Relaxed crystal structures

ThFe5 (P6/mmm), relaxed in PBE:
{"group": "P6/mmm", "cell": {"a": 5.071, "c": 4.023}, "sites": [["Th", "1a", 0, 0, 0], ["Fe", "2c", "1/3", "2/3", 0], ["Fe", "3g", 0.5, 0, 0.5]]}

Fe9Si (Cmmm), relaxed in PBE:
{"group": "Cmmm", "cell": {"a": 3.96, "b": 19.955, "c": 2.849}, "sites": [["Si", "2a", 0, 0, 0], ["Fe", "2c", 0.5, 0, 0.5], ["Fe", "4j", 0, 0.0987, 0.5], ["Fe", "4i", 0, 0.1989, 0], ["Fe", "4j", 0, 0.3007, 0.5], ["Fe", "4i", 0, 0.402, 0]]}
